Relaxed structures from a DFT study of B on In's site at the I1 stacking fault on (0001) in InN (P63mc)

They can include metastable forms and reference structures, such as a clean host or a free molecule. Learned potentials proposed many of the starting structures, and made any amorphous part.

A guest at one site (BIn107N108), relaxed in r2SCAN:
216
Lattice="10.6427 -6.1446 0 0 12.2892 0 -1.7738 1.0241 25.7689" pbc="T T T"
N 8.868 -3.074 2.153
N 3.548 -0.002 2.159
N 7.096 0 2.162
N 1.775 3.07 2.156
N 5.323 3.071 2.159
N 8.87 3.069 2.154
N 0.001 6.144 2.156
N 3.55 6.142 2.154
N 7.095 6.142 2.156
N 1.774 9.213 2.159
N 5.32 9.213 2.162
N 0.001 12.287 2.156
In 5.322 -1.026 2.858
In 8.872 -1.026 2.856
In 0.001 2.046 2.853
In 3.549 2.046 2.856
In 7.098 2.05 2.861
In 1.776 5.118 2.852
In 5.322 5.12 2.861
In 8.87 5.117 2.852
In 0 8.19 2.861
In 3.546 8.187 2.861
In 7.097 8.188 2.857
In 1.775 11.262 2.856
N 5.331 -1.031 5.03
N 8.883 -1.03 5.031
N 0.012 2.04 5.024
N 3.559 2.04 5.028
N 7.108 2.048 5.034
N 1.786 5.109 5.024
N 5.332 5.114 5.038
N 8.883 5.113 5.024
N 0.009 8.184 5.038
N 3.553 8.179 5.034
N 7.106 8.181 5.031
N 1.785 11.257 5.028
In 8.882 -3.081 5.722
In 0.012 -0.007 5.727
In 3.556 -0.006 5.73
In 7.107 -0.004 5.721
In 1.785 3.063 5.727
In 5.329 3.063 5.734
In 8.882 3.072 5.739
In 0.019 6.133 5.734
In 3.553 6.131 5.739
In 7.113 6.131 5.734
In 1.784 9.212 5.734
In 5.329 9.207 5.721
N 8.89 -3.086 7.894
N 0.028 -0.006 7.897
N 3.563 -0.011 7.901
N 7.114 -0.003 7.891
N 1.792 3.049 7.897
N 5.334 3.056 7.908
N 8.896 3.079 7.916
N 0.038 6.121 7.91
N 3.554 6.116 7.916
N 7.133 6.121 7.911
N 1.793 9.212 7.908
N 5.332 9.199 7.891
In 1.793 -1.028 8.617
In 5.34 -1.036 8.588
In 8.886 -1.033 8.578
In 0.02 2.035 8.601
In 3.559 2.031 8.617
In 7.12 2.045 8.596
In 1.794 5.072 8.64
In 5.347 5.108 8.594
In 8.92 5.124 8.64
In 0.022 8.175 8.594
In 3.562 8.171 8.596
In 7.111 8.18 8.578
N 5.353 -1.044 10.747
N 8.889 -1.031 10.743
N 7.11 8.177 10.743
N 1.798 -1.03 10.789
N 0.007 2.043 10.772
N 3.564 2.028 10.789
N 7.138 2.059 10.769
N 1.798 5.011 10.836
N 5.365 5.114 10.763
N 8.974 5.152 10.836
N 3.558 8.148 10.768
N 0.026 8.156 10.763
In 8.867 -3.073 11.434
In 7.118 -0.004 11.444
In 5.334 9.196 11.444
In 3.583 -0.022 11.531
In 5.346 3.064 11.45
In 8.922 3.077 11.472
In 0.026 6.104 11.453
In 3.568 6.094 11.472
In 7.142 6.14 11.453
In 1.792 9.198 11.45
In 0.109 0.054 11.578
In 1.78 2.948 11.578
N 8.844 -3.06 13.604
N 3.59 -0.027 13.644
N 7.155 0.022 13.617
N 5.331 3.071 13.621
N 0.034 6.091 13.63
N 7.157 6.138 13.63
N 1.778 9.206 13.621
N 5.33 9.151 13.617
N 8.967 3.147 13.652
N 3.53 6.019 13.652
N 0.316 0.315 13.84
N 1.657 2.639 13.84
In 8.895 -5.076 14.336
In 3.564 -2.034 14.273
In 7.07 -2.036 14.296
In 5.316 0.999 14.272
In 8.921 1.053 14.312
In 3.487 3.928 14.347
In -0.027 4.049 14.336
In 7.118 4.087 14.316
In 5.321 7.106 14.312
In 1.791 7.151 14.316
In 0.114 10.374 14.347
B 1.318 1.285 14.51
N 1.616 1.113 16.017
N 8.823 -5.092 16.491
N 7.057 -2.028 16.465
N 5.287 1.049 16.451
N 8.846 1.046 16.479
N -0.05 4.118 16.491
N 3.514 4.084 16.493
N 7.077 4.11 16.481
N 1.75 7.174 16.481
N 5.289 7.174 16.479
N -0.008 10.272 16.493
N 3.507 10.255 16.451
In 3.441 0.059 16.941
In -0.014 0.048 17.094
In 7.055 0.02 17.149
In 1.723 3.057 17.094
In 5.282 9.237 17.149
In 8.818 -3.045 17.181
In 5.307 3.079 17.164
In 8.856 3.095 17.162
In 3.52 6.141 17.162
In -0.028 6.163 17.175
In 7.063 6.156 17.175
In 1.759 9.222 17.164
N 3.477 0.038 19.171
N 5.29 -3.055 19.321
N 8.837 -3.056 19.342
N -0.011 0.03 19.269
N 7.062 0.015 19.321
N 1.74 3.063 19.269
N 5.297 3.086 19.329
N 8.847 3.09 19.331
N -0.026 6.158 19.342
N 3.52 6.152 19.331
N 7.069 6.157 19.342
N 1.747 9.227 19.329
In 8.852 -5.111 20.009
In 3.516 -1.998 19.965
In 7.061 -2.031 20.024
In 1.753 1.034 20.014
In 5.26 1.023 19.965
In 8.836 1.039 20.022
In -0.019 4.102 20.009
In 3.511 4.097 19.999
In 7.069 4.105 20.028
In 1.751 7.183 20.028
In 5.29 7.186 20.022
In -0.021 10.269 19.999
N 3.528 -2.024 22.15
N 5.289 1.025 22.15
N 7.075 -2.039 22.193
N 1.757 1.031 22.18
N 8.847 1.033 22.193
N -0.014 4.102 22.182
N 3.522 4.1 22.174
N 7.075 4.103 22.197
N 1.756 7.179 22.197
N 5.301 7.179 22.193
N 8.856 7.174 22.182
N -0.018 10.258 22.174
In 8.851 -3.064 22.879
In -0.016 0.009 22.888
In 3.53 0.008 22.887
In 7.066 0.014 22.875
In 1.756 3.079 22.888
In 5.297 3.071 22.869
In 8.856 3.084 22.882
In 3.529 6.147 22.882
In -0.019 6.151 22.883
In 7.078 6.155 22.883
In 1.761 9.235 22.869
In 5.293 9.232 22.875
N 7.082 0.007 25.05
N 5.31 3.072 25.046
N 1.767 9.223 25.046
N 5.307 9.222 25.05
N 8.859 -3.069 25.053
N -0.008 0.003 25.058
N 3.539 0.003 25.057
N 1.766 3.074 25.058
N 8.863 3.077 25.054
N -0.01 6.147 25.056
N 3.539 6.145 25.054
N 7.086 6.149 25.056
In 7.084 -2.044 25.747
In 7.085 4.098 25.748
In 1.766 7.174 25.748
In 1.765 1.027 25.758
In 5.312 1.029 25.758
In 8.858 1.028 25.75
In -0.009 4.099 25.753
In 3.541 4.098 25.755
In 5.311 7.173 25.75
In 8.86 7.172 25.753
In -0.007 10.242 25.755
In 3.537 10.243 25.758

A guest at one site (BIn107N108), relaxed in r2SCAN:
216
Lattice="10.6427 -6.1446 0 0 12.2892 0 -1.7738 1.0241 25.7689" pbc="T T T"
In 5.332 -3.059 0.014
In 8.885 -3.068 0.014
In 0.015 0.009 0.018
In 3.557 0.006 0
In 7.102 0.002 0.012
In 1.784 3.079 -0.002
In 8.884 3.077 -0.001
In 0.018 6.147 0.014
In 3.552 6.149 0.01
In 7.106 6.156 -0.002
In 1.785 9.23 0.014
N 8.902 -3.067 2.19
N 5.338 -3.043 2.191
N 0.028 0.017 2.196
N 3.564 0.017 2.168
N 7.102 0.001 2.187
N 1.797 3.079 2.167
N 5.347 3.088 2.153
N 8.896 3.079 2.169
N 0.033 6.145 2.192
N 3.552 6.15 2.185
N 7.114 6.166 2.169
N 1.795 9.243 2.191
In 7.113 -4.077 2.874
In 1.808 -0.998 2.903
In 5.317 -0.995 2.91
In 8.888 -1.011 2.872
In 0.039 2.066 2.902
In 3.578 2.067 2.857
In 7.114 2.062 2.862
In 1.797 5.103 2.91
In 5.342 5.131 2.861
In 8.886 5.131 2.859
In 0.026 8.199 2.874
In 3.568 8.203 2.872
N 7.115 -4.054 5.048
N 8.896 -1.007 5.042
N 3.614 2.087 5.007
N 7.13 2.06 5.019
N 5.349 5.145 5.018
N 8.884 5.129 5.028
N 0.046 8.189 5.048
N 3.575 8.208 5.042
N 1.829 -0.975 5.09
N 5.285 -0.961 5.103
N 0.07 2.072 5.09
N 1.81 5.058 5.103
In 8.91 -3.055 5.73
In 5.332 -3.028 5.745
In 0.006 0.004 5.727
In 7.117 0.021 5.721
In 8.899 3.073 5.721
In 0.044 6.132 5.745
In 3.577 6.153 5.722
In 7.11 6.171 5.721
In 1.809 9.244 5.73
In 3.548 0.129 5.849
In 1.885 3.009 5.849
In 5.368 3.1 5.781
N 8.934 -3.058 7.899
N 5.302 -2.949 7.918
N 7.109 0.005 7.887
N 8.936 3.049 7.886
N 5.381 3.107 7.889
N 0.097 6.067 7.918
N 3.558 6.155 7.887
N 7.108 6.215 7.886
N 1.818 9.267 7.899
N -0.028 12.274 7.888
N 3.427 0.432 8.101
N 2.088 2.752 8.101
In 7.094 2.076 8.53
In 5.344 5.106 8.53
In 7.098 -4.03 8.571
In 1.747 -0.981 8.598
In 8.891 -1.01 8.584
In 5.266 -0.857 8.6
In 0.023 2.004 8.598
In 1.89 4.99 8.601
In 8.842 5.105 8.564
In 0.059 8.163 8.571
In 3.571 8.205 8.584
B 3.087 1.783 8.772
N 3.388 1.956 10.277
N 5.292 -1.008 10.748
N 8.855 -1.038 10.749
N 7.061 2.021 10.707
N 1.773 5.088 10.749
N 5.281 5.105 10.707
N 8.827 5.097 10.734
N -0.019 8.167 10.738
N 3.528 8.188 10.749
N 7.064 8.19 10.738
N -0.047 2.017 10.752
N 1.723 11.241 10.752
In 5.216 3.012 11.198
In 8.838 -3.086 11.442
In 3.497 0.011 11.353
In 7.084 -0.005 11.433
In 1.757 3.023 11.353
In 8.831 3.044 11.412
In -0.004 6.12 11.427
In 3.537 6.138 11.433
In 7.051 6.127 11.412
In 1.746 9.197 11.442
In 5.298 9.226 11.427
In -0.053 12.259 11.448
N 5.25 3.031 13.434
N 3.513 0.012 13.533
N 1.767 3.037 13.534
N 8.847 -3.092 13.614
N 7.076 -0.014 13.605
N 8.834 3.049 13.59
N -0.012 6.124 13.603
N 3.525 6.135 13.605
N 7.057 6.126 13.59
N 1.745 9.208 13.614
N 5.297 9.217 13.603
N -0.037 12.268 13.616
In 7.024 4.056 14.227
In 7.075 -2.059 14.308
In 1.744 1.007 14.286
In 5.291 1.022 14.254
In 8.852 1.004 14.299
In -0.005 4.069 14.28
In 3.531 4.072 14.254
In 8.83 7.145 14.305
In 1.755 7.157 14.308
In 5.295 7.165 14.299
In -0.041 10.219 14.305
In 3.521 10.251 14.279
N 5.3 1.019 16.433
N 3.532 4.081 16.434
N 7.06 4.076 16.415
N 7.078 -2.057 16.476
N 1.756 1.014 16.457
N 8.853 1.012 16.468
N -0.009 4.081 16.454
N 1.758 7.159 16.476
N 5.302 7.162 16.469
N 8.846 7.154 16.474
N -0.024 10.229 16.473
N 3.529 10.241 16.453
In 8.836 3.065 17.149
In 7.072 6.12 17.149
In 8.856 -3.083 17.16
In 3.534 -0.003 17.158
In 7.072 -0.004 17.153
In 1.764 3.062 17.157
In 5.3 3.06 17.155
In -0.016 6.13 17.161
In 3.532 6.127 17.154
In 1.758 9.212 17.16
In 5.3 9.211 17.162
In -0.017 12.279 17.161
N 8.861 -3.077 19.332
N 3.541 -0.003 19.33
N 7.083 -0.002 19.327
N 1.768 3.068 19.33
N 5.313 3.067 19.327
N 8.855 3.069 19.324
N -0.009 6.139 19.334
N 3.54 6.137 19.329
N 7.085 6.134 19.324
N 1.766 9.214 19.332
N 5.311 9.213 19.334
N -0.008 12.284 19.333
In 7.087 -2.05 20.028
In 1.766 1.019 20.03
In 5.314 1.02 20.033
In 8.858 1.021 20.026
In -0.007 4.091 20.031
In 3.541 4.092 20.032
In 7.086 4.091 20.035
In 1.767 7.165 20.026
In 5.314 7.163 20.027
In 8.858 7.162 20.024
In -0.011 10.235 20.027
In 3.538 10.238 20.033
N 8.869 -5.12 22.198
N 3.547 -2.048 22.206
N 7.096 -2.045 22.203
N 1.774 1.024 22.202
N 5.324 1.023 22.205
N 8.868 1.025 22.2
N 0 4.096 22.202
N 3.55 4.098 22.205
N 7.098 4.097 22.207
N 1.774 7.172 22.2
N 5.324 7.171 22.202
N 0.001 10.24 22.202
In 5.323 -3.068 22.904
In 8.869 -3.073 22.9
In -0.001 0.001 22.9
In 3.549 0.001 22.902
In 7.098 0.001 22.909
In 1.775 3.073 22.899
In 5.324 3.071 22.903
In 8.873 3.071 22.906
In 0.001 6.147 22.897
In 3.548 6.149 22.899
In 7.098 6.147 22.904
In 1.774 9.219 22.908
N 5.332 -3.058 25.079
N 8.879 -3.069 25.073
N 0.008 0.008 25.073
N 3.557 0.007 25.072
N 7.108 0.006 25.085
N 1.784 3.078 25.069
N 5.336 3.073 25.074
N 8.886 3.075 25.08
N 0.01 6.15 25.069
N 3.555 6.157 25.071
N 7.11 6.153 25.079
N 1.785 9.225 25.084
In 3.56 4.105 25.758

A guest at one site (BIn107N108), relaxed in r2SCAN:
216
Lattice="10.6427 -6.1446 0 0 12.2892 0 -1.7738 1.0241 25.7689" pbc="T T T"
In 5.321 -3.072 0.001
In 7.094 0 0.003
In 8.868 3.072 0.001
In 7.095 6.144 0.003
In 1.773 9.216 0.003
N 5.321 -3.073 2.177
N 8.862 -3.069 2.167
N 3.547 -0.008 2.166
N 7.093 0 2.18
N 1.773 3.072 2.165
N 5.327 3.076 2.166
N 8.868 3.072 2.177
N -0.007 6.148 2.167
N 3.554 6.148 2.166
N 7.096 6.145 2.18
N 1.773 9.215 2.18
N 0 12.281 2.166
In -0.007 2.044 2.84
In 3.554 2.044 2.84
In 1.774 5.128 2.84
In 7.095 -4.095 2.871
In 1.774 -1.024 2.869
In 5.319 -1.026 2.871
In 8.869 -1.025 2.869
In 7.095 2.05 2.871
In 5.321 5.12 2.869
In 8.87 5.119 2.871
In -0.002 8.192 2.871
In 3.549 8.191 2.871
N 7.096 -4.092 5.048
N 1.774 -1.022 5.047
N 5.316 -1.025 5.047
N 8.871 -1.026 5.047
N -0.011 2.042 5.008
N 3.558 2.042 5.007
N 7.093 2.052 5.047
N 1.774 5.132 5.008
N 5.319 5.119 5.047
N 8.873 5.119 5.047
N -0.003 8.189 5.048
N 3.551 8.189 5.048
In 1.774 3.072 5.644
In 5.321 -3.073 5.745
In 8.878 -3.077 5.736
In 0.001 0.01 5.736
In 3.546 0.01 5.736
In 7.093 0.001 5.731
In 5.311 3.068 5.736
In 8.869 3.072 5.745
In 0.008 6.138 5.736
In 3.539 6.138 5.736
In 7.096 6.145 5.731
In 1.773 9.215 5.731
N 1.774 3.072 7.781
N 5.321 -3.073 7.925
N 8.899 -3.081 7.917
N 0.008 0.03 7.917
N 3.539 0.03 7.917
N 7.089 0.003 7.903
N 5.291 3.064 7.917
N 8.869 3.072 7.925
N 0.022 6.122 7.917
N 3.525 6.122 7.917
N 7.1 6.147 7.903
N 1.774 9.21 7.903
In 7.114 -4.091 8.602
In 5.307 -1.011 8.603
In 8.864 -1.021 8.586
In 0.062 2.084 8.595
In 3.485 2.084 8.595
In 7.076 2.053 8.603
In 1.774 5.048 8.595
In 5.326 5.123 8.586
In 8.883 5.134 8.603
In 0.005 8.174 8.602
In 3.543 8.174 8.603
In 1.774 11.259 8.586
N 8.854 -1.016 10.747
N 5.336 5.129 10.747
N 1.774 11.248 10.747
N 7.184 -4.062 10.772
N 5.247 -0.966 10.772
N 7.007 2.083 10.772
N 0.43 2.296 10.797
N 3.117 2.297 10.797
N 1.774 4.623 10.797
N 8.943 5.179 10.772
N 0.014 8.099 10.772
N 3.534 8.098 10.772
B 1.773 3.072 10.993
In 5.321 -3.073 11.436
In 9.021 -3.048 11.447
In 0.097 0.119 11.447
In 3.45 0.12 11.447
In 5.169 3.097 11.447
In 8.869 3.072 11.436
In 0.055 6 11.447
In 3.492 6 11.447
In 7.073 0.012 11.452
In 7.117 6.157 11.452
In 1.774 9.191 11.452
N 5.321 -3.073 13.602
N 8.893 -3.077 13.603
N 0.008 0.023 13.603
N 3.539 0.023 13.603
N 7.1 -0.003 13.618
N 1.773 3.072 13.572
N 5.297 3.068 13.603
N 8.869 3.072 13.602
N 0.016 6.125 13.603
N 3.531 6.125 13.603
N 7.09 6.142 13.618
N 1.773 9.222 13.618
In 8.868 -5.121 14.313
In 7.111 -2.06 14.295
In 3.549 -2.028 14.295
In 5.321 1.024 14.313
In 8.887 1.015 14.295
In 1.773 1.092 14.301
In 0.059 4.062 14.301
In 3.488 4.062 14.301
In 7.078 4.085 14.295
In 1.773 7.168 14.313
In 5.303 7.16 14.295
In -0.002 10.261 14.295
N 7.097 -2.053 16.466
N 3.55 -2.044 16.466
N 1.773 1.02 16.489
N 5.324 1.022 16.48
N 8.874 1.024 16.466
N -0.004 4.098 16.49
N 3.55 4.098 16.489
N 7.092 4.091 16.466
N 1.773 7.171 16.48
N 5.316 7.168 16.466
N 8.866 7.167 16.48
N -0.003 10.245 16.466
In 5.321 -3.073 17.161
In 8.871 -3.072 17.172
In 0.002 0.002 17.172
In 3.545 0.001 17.171
In 7.1 -0.004 17.161
In 1.773 3.072 17.17
In 5.318 3.073 17.171
In 8.868 3.072 17.161
In 0 6.141 17.172
In 3.547 6.141 17.171
In 7.089 6.141 17.161
In 1.773 9.223 17.161
N 5.321 -3.072 19.335
N 8.866 -3.074 19.346
N 3.549 -0.002 19.345
N 7.097 -0.002 19.336
N 1.773 3.072 19.348
N 5.323 3.071 19.345
N 8.868 3.072 19.335
N 0 6.146 19.346
N 3.547 6.146 19.346
N 7.093 6.143 19.335
N 1.774 9.219 19.335
N -0.002 12.288 19.346
In 7.093 -2.049 20.034
In 1.773 1.023 20.034
In 5.323 1.022 20.032
In 8.868 1.025 20.034
In -0.001 4.096 20.034
In 3.548 4.096 20.034
In 7.096 4.096 20.033
In 1.773 7.171 20.034
In 5.322 7.169 20.032
In 8.866 7.167 20.034
In -0.001 10.239 20.032
In 3.548 10.239 20.033
N 7.093 -2.048 22.208
N 1.774 1.022 22.209
N 5.321 1.023 22.206
N 8.867 1.025 22.208
N -0.001 4.096 22.21
N 3.549 4.096 22.209
N 7.096 4.096 22.207
N 1.774 7.17 22.209
N 5.322 7.169 22.206
N 8.867 7.167 22.209
N -0.001 10.239 22.206
N 3.547 10.239 22.207
In 8.867 -3.073 22.898
In 3.549 -0.001 22.899
In 7.094 0 22.9
In 1.774 3.071 22.898
In 5.322 3.071 22.899
In 8.869 3.073 22.901
In -0.001 6.146 22.898
In 3.548 6.145 22.897
In 7.093 6.143 22.901
In 1.773 9.218 22.901
In 5.32 9.216 22.901
In -0.001 12.287 22.897
N 8.866 -3.074 25.074
N 3.55 -0.002 25.074
N 7.092 0.001 25.073
N 1.775 3.071 25.074
N 5.324 3.07 25.074
N 8.869 3.075 25.075
N 0 6.147 25.074
N 3.55 6.146 25.072
N 7.092 6.143 25.076
N 1.773 9.22 25.076
N 5.319 9.215 25.075
N -0.001 12.286 25.072
In 7.091 -2.047 25.762
In 1.774 1.02 25.761
In 8.866 1.026 25.762
In 0 4.096 25.759
In 3.551 4.098 25.761
In 1.777 7.17 25.762
In -1.774 13.309 25.762

A guest at one site (BIn107N108), relaxed in r2SCAN:
216
Lattice="10.6427 -6.1446 0 0 12.2892 0 -1.7738 1.0241 25.7689" pbc="T T T"
In 7.105 -0.006 -0.003
In 7.104 6.141 0
In 1.781 9.21 0
N 8.883 -3.079 2.165
N 0.014 -0.009 2.162
N 3.56 -0.016 2.164
N 7.115 -0.012 2.171
N 1.788 3.063 2.161
N 5.341 3.068 2.164
N 8.891 3.067 2.172
N 0.012 6.134 2.165
N 3.561 6.136 2.162
N 7.113 6.136 2.177
N 1.79 9.205 2.177
N 5.336 9.199 2.172
In 3.566 2.037 2.848
In 7.116 -4.104 2.875
In 5.338 -1.038 2.859
In 8.889 -1.036 2.88
In 0.014 2.039 2.859
In 7.115 2.04 2.859
In 1.788 5.112 2.859
In 5.332 5.116 2.87
In 8.89 5.114 2.877
In 0.016 8.177 2.875
In 3.563 8.176 2.877
In 1.783 11.257 2.87
N 5.347 -1.047 5.029
N 0.026 2.038 5.027
N 3.579 2.029 5.012
N 7.128 2.037 5.029
N 1.795 5.102 5.027
N 5.332 5.116 5.045
N 1.782 11.257 5.045
N 7.133 -4.105 5.052
N 8.902 -1.044 5.058
N 8.906 5.116 5.055
N 0.026 8.164 5.052
N 3.569 8.162 5.055
In 3.573 -0.014 5.72
In 7.117 -0.013 5.724
In 1.808 3.052 5.711
In 5.346 3.056 5.72
In 8.899 3.061 5.736
In 7.116 6.129 5.734
In 1.797 9.205 5.734
In 5.345 9.196 5.736
In 8.913 -3.093 5.765
In 0.028 0.014 5.771
In 0.039 6.116 5.765
In 3.549 6.112 5.771
N 3.58 -0.028 7.876
N 7.116 -0.013 7.894
N 1.844 3.031 7.859
N 5.361 3.057 7.876
N 8.917 3.069 7.909
N 7.121 6.125 7.905
N 1.803 9.203 7.905
N 5.347 9.175 7.909
N 8.943 -3.099 7.953
N 0.041 0.058 7.966
N 0.06 6.092 7.953
N 3.517 6.079 7.966
In 7.14 -4.116 8.592
In 5.34 -1.05 8.587
In 1.81 -1.032 8.589
In 8.881 -1.032 8.595
In 3.597 2.019 8.63
In 7.126 2.044 8.587
In 5.346 5.092 8.589
In 8.914 5.128 8.599
In 3.563 8.149 8.599
In 0.039 8.163 8.592
In 0.119 2.109 8.707
In 1.78 4.986 8.707
N 3.584 2.026 10.736
N 7.163 -4.112 10.762
N 5.334 -1.084 10.752
N 1.792 -1.023 10.756
N 8.854 -1.016 10.758
N 7.153 2.067 10.752
N 5.329 5.103 10.756
N 8.958 5.189 10.77
N 0.047 8.14 10.762
N 3.533 8.081 10.77
N 0.329 2.359 10.957
N 1.668 4.679 10.958
In 3.575 0.038 11.412
In 7.078 0.009 11.432
In 0.099 0.126 11.449
In 5.302 3.028 11.412
In 8.923 3.095 11.435
In 3.487 5.994 11.449
In 7.112 6.124 11.442
In 1.8 9.212 11.442
In 5.328 9.157 11.435
In 8.909 -3.044 11.461
In -0.006 6.095 11.461
B 1.347 3.318 11.624
N 1.656 3.14 13.136
N 8.832 -3.061 13.622
N -0.025 0.036 13.604
N 3.523 0.026 13.598
N 7.073 0.012 13.609
N 5.286 3.079 13.598
N 8.854 3.099 13.609
N 3.503 6.147 13.603
N 7.066 6.15 13.612
N -0.029 6.169 13.622
N 1.754 9.238 13.612
N 5.29 9.215 13.609
In 1.75 1.117 14.157
In 3.455 4.07 14.157
In 3.524 -2.02 14.297
In 7.057 -2.035 14.305
In 5.298 1.037 14.297
In 8.837 1.049 14.305
In -0.028 4.112 14.252
In 7.058 4.101 14.297
In 1.746 7.194 14.305
In 5.285 7.164 14.298
In 8.833 7.179 14.305
In -0.015 10.274 14.298
N 1.754 1.075 16.356
N -0.006 4.099 16.418
N 3.492 4.086 16.356
N 3.526 -2.032 16.467
N 7.072 -2.037 16.473
N 5.302 1.034 16.465
N 8.847 1.037 16.473
N 7.069 4.105 16.467
N 1.752 7.182 16.469
N 5.295 7.171 16.466
N 8.846 7.179 16.469
N -0.017 10.261 16.466
In 8.854 -3.059 17.144
In 0.001 0.031 17.123
In 3.509 0.028 17.12
In 5.277 3.09 17.12
In -0.02 6.149 17.144
In 3.52 6.127 17.123
In 7.071 0.013 17.164
In 1.755 3.082 17.156
In 8.849 3.09 17.159
In 7.074 6.153 17.16
In 1.755 9.23 17.16
In 5.296 9.224 17.159
N 8.861 -3.063 19.317
N -0.003 0.014 19.302
N 3.525 0.013 19.3
N 7.08 0.008 19.334
N 1.761 3.079 19.321
N 5.298 3.084 19.3
N 8.857 3.081 19.329
N -0.013 6.145 19.317
N 3.533 6.139 19.302
N 7.083 6.151 19.33
N 1.761 9.222 19.33
N 5.307 9.222 19.329
In 8.863 -5.114 20.012
In 3.535 -2.034 20.015
In 7.084 -2.044 20.02
In 1.762 1.031 20.027
In 5.3 1.035 20.007
In 8.859 1.031 20.02
In -0.012 4.103 20.026
In 3.535 4.102 20.027
In 7.075 4.099 20.015
In 1.765 7.17 20.012
In 5.303 7.17 20.014
In -0.011 10.255 20.014
N 8.867 -5.12 22.187
N 3.544 -2.044 22.189
N 7.092 -2.049 22.193
N 1.77 1.025 22.197
N 5.314 1.027 22.183
N 8.867 1.026 22.193
N -0.003 4.097 22.196
N 3.544 4.097 22.197
N 7.089 4.096 22.189
N 1.772 7.169 22.187
N 5.315 7.169 22.188
N -0.004 10.245 22.188
In 8.865 -3.073 22.891
In 3.547 0.001 22.895
In 7.09 0.002 22.884
In 1.771 3.073 22.896
In 5.319 3.071 22.895
In 8.866 3.075 22.888
In -0.002 6.147 22.891
In 3.545 6.147 22.894
In 7.091 6.145 22.885
In 1.77 9.219 22.885
In 5.317 9.216 22.888
In -0.004 12.289 22.894
N 8.873 -3.077 25.063
N 3.556 -0.006 25.068
N 7.1 -0.004 25.057
N 1.781 3.067 25.068
N 5.33 3.067 25.068
N 8.876 3.07 25.063
N 0.005 6.142 25.063
N 3.555 6.143 25.065
N 7.099 6.141 25.06
N 1.779 9.214 25.06
N 5.327 9.211 25.063
N 0.005 12.282 25.065
In 7.1 -2.051 25.76
In 1.779 1.016 25.762
In 0.005 4.093 25.759
In 3.556 4.094 25.762
In 7.105 4.094 25.766
In -1.77 7.165 25.76
In 1.78 7.166 25.76
In 3.553 10.232 25.766
In -1.769 13.308 25.76
